Relaxed structures from a DFT study of an adlayer of Cp on Mo/N-terminated β-Mo2N(001)

They can include metastable forms and reference structures, such as a clean host or a free molecule. Learned potentials proposed many of the starting structures, and made any amorphous part.

A slab (45 C, 45 H, 108 Mo and 54 N atoms), relaxed in rev-vdW-DF2 with the first 108 atoms held:
252
Lattice="12.7318 0 0 0 12.7318 0 0 0 27.5" pbc="T T F"
Mo 2.132 0 6
Mo 6.376 0 6
Mo 10.62 0 6
Mo 2.132 4.244 6
Mo 6.376 4.244 6
Mo 10.62 4.244 6
Mo 2.132 8.488 6
Mo 6.376 8.488 6
Mo 10.62 8.488 6
N 0.01 0 6.094
N 4.254 0 6.094
N 8.498 0 6.094
N 0.01 4.244 6.094
N 4.254 4.244 6.094
N 8.498 4.244 6.094
N 0.01 8.488 6.094
N 4.254 8.488 6.094
N 8.498 8.488 6.094
Mo 0.01 2.122 6.189
Mo 4.254 2.122 6.189
Mo 8.498 2.122 6.189
Mo 0.01 6.366 6.189
Mo 4.254 6.366 6.189
Mo 8.498 6.366 6.189
Mo 0.01 10.61 6.189
Mo 4.254 10.61 6.189
Mo 8.498 10.61 6.189
Mo 2.132 2.122 7.997
Mo 6.376 2.122 7.997
Mo 10.62 2.122 7.997
Mo 2.132 6.366 7.997
Mo 6.376 6.366 7.997
Mo 10.62 6.366 7.997
Mo 2.132 10.61 7.997
Mo 6.376 10.61 7.997
Mo 10.62 10.61 7.997
N 2.132 0 8.091
N 6.376 0 8.091
N 10.62 0 8.091
N 2.132 4.244 8.091
N 6.376 4.244 8.091
N 10.62 4.244 8.091
N 2.132 8.488 8.091
N 6.376 8.488 8.091
N 10.62 8.488 8.091
Mo 0.01 0 8.185
Mo 4.254 0 8.185
Mo 8.498 0 8.185
Mo 0.01 4.244 8.185
Mo 4.254 4.244 8.185
Mo 8.498 4.244 8.185
Mo 0.01 8.488 8.185
Mo 4.254 8.488 8.185
Mo 8.498 8.488 8.185
Mo 0.01 2.122 9.993
Mo 4.254 2.122 9.993
Mo 8.498 2.122 9.993
Mo 0.01 6.366 9.993
Mo 4.254 6.366 9.993
Mo 8.498 6.366 9.993
Mo 0.01 10.61 9.993
Mo 4.254 10.61 9.993
Mo 8.498 10.61 9.993
N 2.132 2.122 10.088
N 6.376 2.122 10.088
N 10.62 2.122 10.088
N 2.132 6.366 10.088
N 6.376 6.366 10.088
N 10.62 6.366 10.088
N 2.132 10.61 10.088
N 6.376 10.61 10.088
N 10.62 10.61 10.088
Mo 2.132 0 10.182
Mo 6.376 0 10.182
Mo 10.62 0 10.182
Mo 2.132 4.244 10.182
Mo 6.376 4.244 10.182
Mo 10.62 4.244 10.182
Mo 2.132 8.488 10.182
Mo 6.376 8.488 10.182
Mo 10.62 8.488 10.182
Mo 0.01 0 11.99
Mo 4.254 0 11.99
Mo 8.498 0 11.99
Mo 0.01 4.244 11.99
Mo 4.254 4.244 11.99
Mo 8.498 4.244 11.99
Mo 0.01 8.488 11.99
Mo 4.254 8.488 11.99
Mo 8.498 8.488 11.99
N 0.01 2.122 12.084
N 4.254 2.122 12.084
N 8.498 2.122 12.084
N 0.01 6.366 12.084
N 4.254 6.366 12.084
N 8.498 6.366 12.084
N 0.01 10.61 12.084
N 4.254 10.61 12.084
N 8.498 10.61 12.084
Mo 2.132 2.122 12.178
Mo 6.376 2.122 12.178
Mo 10.62 2.122 12.178
Mo 2.132 6.366 12.178
Mo 6.376 6.366 12.178
Mo 10.62 6.366 12.178
Mo 2.132 10.61 12.178
Mo 6.376 10.61 12.178
Mo 10.62 10.61 12.178
N 0.009 0.012 14.029
N 4.246 4.227 14.033
N 8.492 4.238 14.017
N 0.005 4.261 14.021
N 0.014 8.501 14.014
N 4.258 8.473 14.021
Mo 10.616 8.507 14.031
N 4.254 12.706 14.01
N 8.505 0.009 14.09
Mo 2.117 4.25 14.141
Mo 10.618 4.227 14.133
Mo 6.364 4.251 14.141
Mo 2.112 8.468 14.121
N 8.499 8.49 14.06
Mo 2.12 12.717 14.079
Mo 6.361 12.73 14.133
Mo 10.625 0.011 14.181
Mo 12.722 2.123 14.247
Mo 4.198 6.379 14.249
Mo 8.492 6.379 14.234
Mo 6.378 8.495 14.178
Mo 0.006 10.592 14.236
Mo 8.475 10.62 14.239
Mo 4.238 2.106 14.273
Mo 8.475 2.147 14.259
Mo 12.721 6.367 14.256
Mo 4.199 10.601 14.265
Mo 10.657 6.421 15.931
Mo 2.181 2.061 15.991
Mo 6.391 2.134 15.986
Mo 10.706 2.14 16.019
Mo 2.225 6.327 16.022
Mo 6.447 6.383 15.995
Mo 2.191 10.569 15.978
Mo 10.726 10.602 15.981
Mo 6.464 10.656 15.984
Mo 4.184 0.05 16.084
Mo 12.668 4.138 16.113
Mo 4.185 4.346 16.106
Mo 8.424 4.385 16.105
Mo 12.699 8.37 16.077
Mo 8.332 8.496 16.136
N 10.537 8.522 16.097
Mo 4.185 8.571 16.111
Mo 12.634 12.591 16.113
N 2.042 12.68 16.149
N 6.265 0.026 16.22
N 2.057 4.198 16.228
N 6.293 4.264 16.231
N 10.542 4.282 16.215
N 2.062 8.448 16.214
Mo 8.38 12.722 16.158
N 10.517 0.015 16.286
N 6.248 8.523 16.282
H 0.345 1.719 17.713
H 4.655 6.635 17.704
H 8.75 7.099 17.698
H 0.545 10.127 17.667
H 8.939 1.831 17.806
C 7.96 6.317 17.806
C 7.848 10.859 17.845
C 12.486 10.883 17.796
H 8.717 11.585 17.816
C 12.332 2.51 17.857
H 6.804 3.131 17.949
C 3.85 5.918 17.884
H 0.495 6.738 17.888
H 2.912 11.258 17.946
H 4.854 1.051 17.971
H 3.002 2.744 17.988
H 10.973 5.694 17.955
H 4.981 9.841 18.001
C 3.856 0.729 18.323
C 8.094 1.394 18.345
C 2.782 1.716 18.329
C 6.814 2.093 18.315
C 8.453 5.028 18.34
C 11.073 6.743 18.283
C 12.399 7.332 18.294
H 9.373 9.257 18.292
C 4.042 9.353 18.308
H 11.007 9.376 18.35
C 8.323 9.529 18.305
C 11.19 10.439 18.272
C 11.027 2.189 18.386
C 12.725 3.781 18.424
H 9.505 4.761 18.401
C 2.592 6.402 18.42
H 2.329 7.454 18.425
C 2.881 10.239 18.378
H 10.671 1.166 18.458
H 1.034 4.078 18.521
C 4.137 4.658 18.53
C 6.767 6.619 18.543
H 6.284 7.588 18.521
C 0.059 12.118 18.466
H 5.126 4.213 18.584
H 1.069 12.504 18.576
C 6.758 11.208 18.716
H 6.216 12.143 18.673
C 10.805 11.333 19.322
C 10.72 3.178 19.373
C 11.735 4.117 19.406
C 11.76 12.328 19.442
C 7.62 4.714 19.456
C 2.234 5.525 19.485
C 10.422 7.143 19.477
C 12.525 8.018 19.536
C 7.587 9.233 19.485
C 3.772 0.018 19.553
C 8.223 0.828 19.637
C 2.079 1.541 19.552
C 6.217 1.906 19.597
C 3.154 4.489 19.551
C 6.606 5.654 19.568
C 4.061 8.647 19.564
C 2.256 10.037 19.615
C 6.643 10.231 19.72
H 9.438 6.824 19.812
H 1.226 2.129 19.889
H 5.281 2.347 19.933
H 4.787 7.897 19.869
H 0.676 8.543 19.874
H 4.435 11.954 19.88
H 9.072 0.257 19.999
H 9.84 3.159 20.012
H 1.393 10.584 19.988
H 9.931 11.186 19.956
H 7.773 3.869 20.124
H 11.787 4.971 20.079
H 1.384 5.67 20.149
H 7.762 8.373 20.127
H 11.761 0.396 20.182
C 11.318 7.92 20.234
C 2.685 0.509 20.286
H 3.137 3.674 20.272
H 5.824 5.662 20.326
C 2.989 9.064 20.34
C 7.073 1.131 20.387
H 5.931 10.253 20.543
H 11.1 8.378 21.199
H 2.353 0.141 21.256
H 2.736 8.688 21.331
H 6.88 0.812 21.411

A slab (45 C, 45 H, 108 Mo and 54 N atoms), relaxed in rev-vdW-DF2 with the first 108 atoms held:
252
Lattice="12.7318 0 0 0 12.7318 0 0 0 27.5" pbc="T T F"
Mo 2.132 0 6
Mo 6.376 0 6
Mo 10.62 0 6
Mo 2.132 4.244 6
Mo 6.376 4.244 6
Mo 10.62 4.244 6
Mo 2.132 8.488 6
Mo 6.376 8.488 6
Mo 10.62 8.488 6
N 0.01 0 6.094
N 4.254 0 6.094
N 8.498 0 6.094
N 0.01 4.244 6.094
N 4.254 4.244 6.094
N 8.498 4.244 6.094
N 0.01 8.488 6.094
N 4.254 8.488 6.094
N 8.498 8.488 6.094
Mo 0.01 2.122 6.189
Mo 4.254 2.122 6.189
Mo 8.498 2.122 6.189
Mo 0.01 6.366 6.189
Mo 4.254 6.366 6.189
Mo 8.498 6.366 6.189
Mo 0.01 10.61 6.189
Mo 4.254 10.61 6.189
Mo 8.498 10.61 6.189
Mo 2.132 2.122 7.997
Mo 6.376 2.122 7.997
Mo 10.62 2.122 7.997
Mo 2.132 6.366 7.997
Mo 6.376 6.366 7.997
Mo 10.62 6.366 7.997
Mo 2.132 10.61 7.997
Mo 6.376 10.61 7.997
Mo 10.62 10.61 7.997
N 2.132 0 8.091
N 6.376 0 8.091
N 10.62 0 8.091
N 2.132 4.244 8.091
N 6.376 4.244 8.091
N 10.62 4.244 8.091
N 2.132 8.488 8.091
N 6.376 8.488 8.091
N 10.62 8.488 8.091
Mo 0.01 0 8.185
Mo 4.254 0 8.185
Mo 8.498 0 8.185
Mo 0.01 4.244 8.185
Mo 4.254 4.244 8.185
Mo 8.498 4.244 8.185
Mo 0.01 8.488 8.185
Mo 4.254 8.488 8.185
Mo 8.498 8.488 8.185
Mo 0.01 2.122 9.993
Mo 4.254 2.122 9.993
Mo 8.498 2.122 9.993
Mo 0.01 6.366 9.993
Mo 4.254 6.366 9.993
Mo 8.498 6.366 9.993
Mo 0.01 10.61 9.993
Mo 4.254 10.61 9.993
Mo 8.498 10.61 9.993
N 2.132 2.122 10.088
N 6.376 2.122 10.088
N 10.62 2.122 10.088
N 2.132 6.366 10.088
N 6.376 6.366 10.088
N 10.62 6.366 10.088
N 2.132 10.61 10.088
N 6.376 10.61 10.088
N 10.62 10.61 10.088
Mo 2.132 0 10.182
Mo 6.376 0 10.182
Mo 10.62 0 10.182
Mo 2.132 4.244 10.182
Mo 6.376 4.244 10.182
Mo 10.62 4.244 10.182
Mo 2.132 8.488 10.182
Mo 6.376 8.488 10.182
Mo 10.62 8.488 10.182
Mo 0.01 0 11.99
Mo 4.254 0 11.99
Mo 8.498 0 11.99
Mo 0.01 4.244 11.99
Mo 4.254 4.244 11.99
Mo 8.498 4.244 11.99
Mo 0.01 8.488 11.99
Mo 4.254 8.488 11.99
Mo 8.498 8.488 11.99
N 0.01 2.122 12.084
N 4.254 2.122 12.084
N 8.498 2.122 12.084
N 0.01 6.366 12.084
N 4.254 6.366 12.084
N 8.498 6.366 12.084
N 0.01 10.61 12.084
N 4.254 10.61 12.084
N 8.498 10.61 12.084
Mo 2.132 2.122 12.178
Mo 6.376 2.122 12.178
Mo 10.62 2.122 12.178
Mo 2.132 6.366 12.178
Mo 6.376 6.366 12.178
Mo 10.62 6.366 12.178
Mo 2.132 10.61 12.178
Mo 6.376 10.61 12.178
Mo 10.62 10.61 12.178
N 0 0.013 14.02
N 8.492 0.001 14.041
N 4.253 4.236 14.018
N 8.492 4.241 14.024
N 0.008 4.261 14.022
N 0.026 8.498 14.048
N 4.263 8.465 14.002
N 4.245 12.719 14.027
Mo 6.357 0.012 14.131
Mo 2.108 4.237 14.09
Mo 10.622 4.245 14.114
Mo 2.123 8.467 14.078
Mo 6.369 8.484 14.134
N 8.51 8.498 14.08
Mo 10.63 8.51 14.13
Mo 2.123 12.722 14.127
Mo 12.718 2.104 14.25
Mo 6.368 4.247 14.18
Mo 8.518 6.378 14.233
Mo 0.013 10.611 14.227
Mo 8.442 10.629 14.249
Mo 10.614 12.721 14.159
Mo 4.216 2.146 14.254
Mo 8.477 2.155 14.252
Mo 4.186 6.358 14.259
Mo 12.722 6.378 14.258
Mo 4.242 10.587 14.265
Mo 2.201 2.082 15.995
Mo 6.463 2.13 16.021
Mo 10.701 2.149 15.991
Mo 2.165 6.321 15.982
Mo 6.453 6.396 15.994
Mo 10.697 6.409 15.954
Mo 2.241 10.543 15.978
Mo 6.379 10.625 15.979
Mo 10.679 10.611 16.002
Mo 4.183 0.102 16.094
Mo 8.438 0.15 16.113
Mo 12.678 4.138 16.087
Mo 4.204 4.355 16.106
Mo 8.393 4.375 16.123
Mo 4.175 8.495 16.08
Mo 8.334 8.493 16.147
Mo 12.597 8.517 16.125
Mo 12.652 12.569 16.125
N 6.297 0.011 16.218
N 2.071 4.205 16.172
N 10.54 4.281 16.192
N 2.019 8.431 16.153
N 6.238 8.505 16.22
N 10.466 8.503 16.207
N 2.054 12.67 16.21
N 10.538 0.016 16.261
N 6.289 4.263 16.291
H 0.409 1.838 17.7
H 4.695 2.334 17.71
H 8.826 2.591 17.678
H 0.334 9.897 17.713
C 7.934 6.485 17.793
H 8.743 7.271 17.762
H 8.92 10.256 17.847
C 12.291 10.7 17.769
C 3.882 1.622 17.871
C 8.055 1.835 17.885
C 12.371 2.591 17.887
H 11.273 5.662 17.927
H 3.164 11.118 17.944
H 4.885 5.618 17.984
H 0.655 6.986 17.96
H 2.794 7.003 18.022
H 4.944 9.379 17.967
H 6.829 11.616 17.958
H 10.78 1.13 18.337
C 2.59 2.114 18.316
C 11.056 2.175 18.319
H 2.351 3.17 18.32
H 9.525 4.969 18.345
C 3.958 5.113 18.309
C 8.458 5.173 18.277
C 11.234 6.704 18.294
C 12.471 7.477 18.312
C 3.938 9.061 18.294
C 8.036 9.81 18.315
C 6.786 10.568 18.285
C 0.043 11.964 18.343
C 2.776 5.967 18.407
C 2.93 10.114 18.351
C 11.014 10.422 18.388
H 9.424 0.124 18.504
C 8.445 0.593 18.53
C 6.825 2.249 18.523
H 6.433 3.259 18.465
H 10.613 9.418 18.456
H 1.105 12.172 18.451
C 4.123 0.383 18.556
C 12.665 3.817 18.564
H 0.905 4.297 18.623
C 6.773 6.768 18.591
H 6.244 7.711 18.583
H 5.095 12.639 18.636
C 2.168 1.26 19.377
C 10.648 3.069 19.354
C 7.67 4.85 19.432
C 10.804 11.402 19.409
C 11.852 12.299 19.397
C 3.085 0.233 19.523
C 11.62 4.045 19.507
C 3.995 4.354 19.529
C 10.544 6.985 19.493
C 3.871 8.364 19.542
C 6.148 10.355 19.541
C 7.553 0.375 19.607
C 6.574 1.368 19.601
C 2.15 5.687 19.634
C 6.67 5.788 19.61
C 12.477 8.171 19.563
C 8.101 9.189 19.589
C 2.29 9.998 19.601
H 4.741 3.607 19.793
H 9.613 6.532 19.823
H 4.501 7.532 19.845
H 9.742 2.958 19.948
H 8.911 8.565 19.947
H 0.527 8.831 19.907
H 5.217 10.814 19.869
H 1.281 1.422 19.988
H 1.264 6.182 20.027
H 1.496 10.643 19.973
H 11.972 0.404 20.084
H 7.859 4.008 20.094
H 9.966 11.398 20.105
H 11.606 4.854 20.233
H 5.765 1.466 20.323
C 2.9 4.699 20.314
C 11.315 7.875 20.264
C 2.87 8.932 20.322
C 6.946 9.51 20.32
H 3.043 12.177 20.269
H 7.63 12.291 20.322
H 5.929 5.786 20.406
H 11.037 8.283 21.236
H 2.643 4.263 21.28
H 2.566 8.597 21.314
H 6.708 9.157 21.323

A slab (108 Mo and 54 N atoms), relaxed in rev-vdW-DF2 with the first 108 atoms held:
162
Lattice="12.7318 0 0 0 12.7318 0 0 0 27.5" pbc="T T F"
Mo 2.132 0 6
Mo 6.376 0 6
Mo 10.62 0 6
Mo 2.132 4.244 6
Mo 6.376 4.244 6
Mo 10.62 4.244 6
Mo 2.132 8.488 6
Mo 6.376 8.488 6
Mo 10.62 8.488 6
N 0.01 0 6.094
N 4.254 0 6.094
N 8.498 0 6.094
N 0.01 4.244 6.094
N 4.254 4.244 6.094
N 8.498 4.244 6.094
N 0.01 8.488 6.094
N 4.254 8.488 6.094
N 8.498 8.488 6.094
Mo 0.01 2.122 6.189
Mo 4.254 2.122 6.189
Mo 8.498 2.122 6.189
Mo 0.01 6.366 6.189
Mo 4.254 6.366 6.189
Mo 8.498 6.366 6.189
Mo 0.01 10.61 6.189
Mo 4.254 10.61 6.189
Mo 8.498 10.61 6.189
Mo 2.132 2.122 7.997
Mo 6.376 2.122 7.997
Mo 10.62 2.122 7.997
Mo 2.132 6.366 7.997
Mo 6.376 6.366 7.997
Mo 10.62 6.366 7.997
Mo 2.132 10.61 7.997
Mo 6.376 10.61 7.997
Mo 10.62 10.61 7.997
N 2.132 0 8.091
N 6.376 0 8.091
N 10.62 0 8.091
N 2.132 4.244 8.091
N 6.376 4.244 8.091
N 10.62 4.244 8.091
N 2.132 8.488 8.091
N 6.376 8.488 8.091
N 10.62 8.488 8.091
Mo 0.01 0 8.185
Mo 4.254 0 8.185
Mo 8.498 0 8.185
Mo 0.01 4.244 8.185
Mo 4.254 4.244 8.185
Mo 8.498 4.244 8.185
Mo 0.01 8.488 8.185
Mo 4.254 8.488 8.185
Mo 8.498 8.488 8.185
Mo 0.01 2.122 9.993
Mo 4.254 2.122 9.993
Mo 8.498 2.122 9.993
Mo 0.01 6.366 9.993
Mo 4.254 6.366 9.993
Mo 8.498 6.366 9.993
Mo 0.01 10.61 9.993
Mo 4.254 10.61 9.993
Mo 8.498 10.61 9.993
N 2.132 2.122 10.088
N 6.376 2.122 10.088
N 10.62 2.122 10.088
N 2.132 6.366 10.088
N 6.376 6.366 10.088
N 10.62 6.366 10.088
N 2.132 10.61 10.088
N 6.376 10.61 10.088
N 10.62 10.61 10.088
Mo 2.132 0 10.182
Mo 6.376 0 10.182
Mo 10.62 0 10.182
Mo 2.132 4.244 10.182
Mo 6.376 4.244 10.182
Mo 10.62 4.244 10.182
Mo 2.132 8.488 10.182
Mo 6.376 8.488 10.182
Mo 10.62 8.488 10.182
Mo 0.01 0 11.99
Mo 4.254 0 11.99
Mo 8.498 0 11.99
Mo 0.01 4.244 11.99
Mo 4.254 4.244 11.99
Mo 8.498 4.244 11.99
Mo 0.01 8.488 11.99
Mo 4.254 8.488 11.99
Mo 8.498 8.488 11.99
N 0.01 2.122 12.084
N 4.254 2.122 12.084
N 8.498 2.122 12.084
N 0.01 6.366 12.084
N 4.254 6.366 12.084
N 8.498 6.366 12.084
N 0.01 10.61 12.084
N 4.254 10.61 12.084
N 8.498 10.61 12.084
Mo 2.132 2.122 12.178
Mo 6.376 2.122 12.178
Mo 10.62 2.122 12.178
Mo 2.132 6.366 12.178
Mo 6.376 6.366 12.178
Mo 10.62 6.366 12.178
Mo 2.132 10.61 12.178
Mo 6.376 10.61 12.178
Mo 10.62 10.61 12.178
N 0.01 0 14.058
Mo 2.132 0.001 14.147
N 4.254 0.001 14.058
Mo 6.376 0.001 14.147
N 8.497 0.001 14.058
N 0.009 4.244 14.058
Mo 2.132 4.245 14.149
N 4.253 4.245 14.058
Mo 6.375 4.245 14.148
N 8.497 4.245 14.058
Mo 10.62 4.244 14.148
N 0.01 8.488 14.059
Mo 2.133 8.489 14.148
N 4.255 8.489 14.058
Mo 6.376 8.489 14.147
N 8.5 8.489 14.058
Mo 10.62 8.49 14.149
Mo 10.62 0.001 14.15
Mo 0.01 2.122 14.262
Mo 4.254 2.122 14.262
Mo 8.498 2.122 14.262
Mo 0.01 6.366 14.261
Mo 4.254 6.366 14.262
Mo 8.497 6.366 14.262
Mo 0.011 10.61 14.262
Mo 4.254 10.61 14.262
Mo 8.497 10.61 14.262
Mo 2.131 2.123 15.967
Mo 6.376 2.122 15.967
Mo 10.62 2.122 15.967
Mo 2.13 6.366 15.967
Mo 6.377 6.366 15.967
Mo 10.62 6.366 15.966
Mo 2.131 10.61 15.967
Mo 6.377 10.61 15.968
Mo 10.62 10.611 15.966
Mo 0.01 0 16.058
Mo 4.254 -0.001 16.057
Mo 8.498 -0.001 16.058
Mo 0.01 4.244 16.058
Mo 4.254 4.242 16.057
Mo 8.499 4.243 16.057
Mo 0.009 8.487 16.058
Mo 4.253 8.488 16.057
Mo 8.499 8.486 16.057
N 2.132 0 16.311
N 6.377 0.001 16.31
N 10.62 0 16.314
N 2.133 4.244 16.312
N 6.377 4.245 16.311
N 10.621 4.244 16.311
N 2.132 8.488 16.311
N 6.375 8.487 16.311
N 10.62 8.489 16.312
